Relaxed structures from a DFT study of the aqueous oxidation of the Ge-Si bond of GeH(GeH3)2-SiH3 (a cluster model of SiGe) by HO2⁻; 3 further explicit waters, multistep oxidation

They can include metastable forms and fragments. Learned potentials proposed many of the starting structures.

The reactants' complex (3 Ge, 17 H, 5 O and 1 Si atoms, charge -1, singlet), relaxed in B3LYP-D4 in a continuum of water:
26
pbc="F F F"
Ge -0.859 -1.538 -1.644
Ge 0.023 0.665 -2.204
Ge -1.815 2.264 -2.333
Si 1.777 1.449 -0.781
O -0.707 -2.065 2.271
O 0.143 -0.918 1.952
O 1.164 -0.228 4.279
O -1.563 1.056 1.612
O 2.256 -2.012 0.844
H -1.716 -2.057 -2.82
H 0.261 -2.568 -1.385
H -1.765 -1.478 -0.398
H 0.623 0.559 -3.63
H -1.301 3.671 -2.706
H -2.557 2.369 -0.984
H -2.837 1.823 -3.403
H 2.129 2.842 -1.169
H 1.372 1.451 0.646
H 2.991 0.607 -0.936
H -1.164 -2.23 1.427
H 1.91 -0.828 4.425
H 0.778 -0.511 3.391
H -0.901 0.303 1.712
H -1.675 1.165 0.656
H 1.438 -1.583 1.251
H 1.996 -2.206 -0.068

The products' complex (3 Ge, 17 H, 5 O and 1 Si atoms, charge -1, singlet), relaxed in B3LYP-D4 in a continuum of water:
26
pbc="F F F"
Ge 1.935 -0.155 -2.21
Ge 2.023 0.136 0.214
Ge 1.609 2.417 0.989
Si -1.68 -2.225 -1.474
O -1.383 -0.981 -0.495
O 0.772 -0.967 0.967
O -0.302 -0.059 3.267
O -1.747 1.519 -1.274
O -2.723 -0.489 1.79
H 0.81 0.692 -2.831
H 3.277 0.276 -2.84
H 1.683 -1.638 -2.552
H 3.354 -0.391 0.799
H 1.497 2.463 2.529
H 0.295 2.977 0.403
H 2.758 3.351 0.555
H -3.011 -2.861 -1.217
H -0.667 -3.319 -1.339
H -1.681 -1.838 -2.92
H -0.062 -0.99 0.391
H -0.046 0.873 3.336
H 0.158 -0.383 2.444
H -1.023 2.011 -0.859
H -1.597 0.568 -0.992
H -2.271 -0.698 0.927
H -1.978 -0.288 2.392

An intermediate (3 Ge, 17 H, 5 O and 1 Si atoms, charge -1, singlet), relaxed in B3LYP-D4 in a continuum of water:
26
pbc="F F F"
Ge -1.645 -1.718 -1.886
Ge 0.642 -0.729 -1.66
Ge 1.337 -2.476 -0.023
Si 2.575 1.169 1.722
O 0.743 2.896 1.365
O 0.92 1.518 1.8
O -0.297 2.479 -0.998
O -1.442 0.034 1.583
O -2.789 1.538 -0.282
H -1.805 -3.063 -2.662
H -2.668 -0.767 -2.588
H -2.324 -2.008 -0.511
H 1.235 -1.519 -2.918
H 0.64 -2.295 1.36
H 2.858 -2.451 0.326
H 1.066 -3.973 -0.378
H 2.633 -0.225 2.207
H 3.308 2.093 2.616
H 3.061 1.299 0.333
H -0.592 0.521 1.656
H 0.334 2.765 0.444
H 0.122 1.626 -1.273
H -1.203 -0.812 1.173
H -2.375 0.94 0.39
H -3.101 0.944 -0.983
H -1.234 2.217 -0.813

An intermediate (3 Ge, 17 H, 5 O and 1 Si atoms, charge -1, singlet), relaxed in B3LYP-D4 in a continuum of water:
26
pbc="F F F"
Ge 2.235 0.842 0.587
Ge 1.402 -1.105 -0.629
Ge 1.274 -0.416 -2.974
Si -0.6 -2.34 -0.038
O -2.644 -0.729 1.055
O -1.242 -0.637 0.658
O -0.587 0.641 2.953
O -1.434 2.989 1.595
O -1.463 1.576 -0.855
H 3.645 1.235 0.081
H 2.369 0.568 2.105
H 1.328 2.078 0.418
H 2.582 -2.12 -0.595
H 0.462 0.891 -3.133
H 0.583 -1.486 -3.853
H 2.67 -0.154 -3.588
H -1.821 -2.329 -0.912
H 0.006 -3.611 -0.688
H -0.78 -2.943 1.318
H 0.372 0.66 3.091
H -3.087 -0.968 0.219
H -0.713 0.114 2.121
H -1.438 2.606 0.691
H -1.124 2.243 2.152
H -0.681 1.669 -1.421
H -1.314 0.727 -0.359
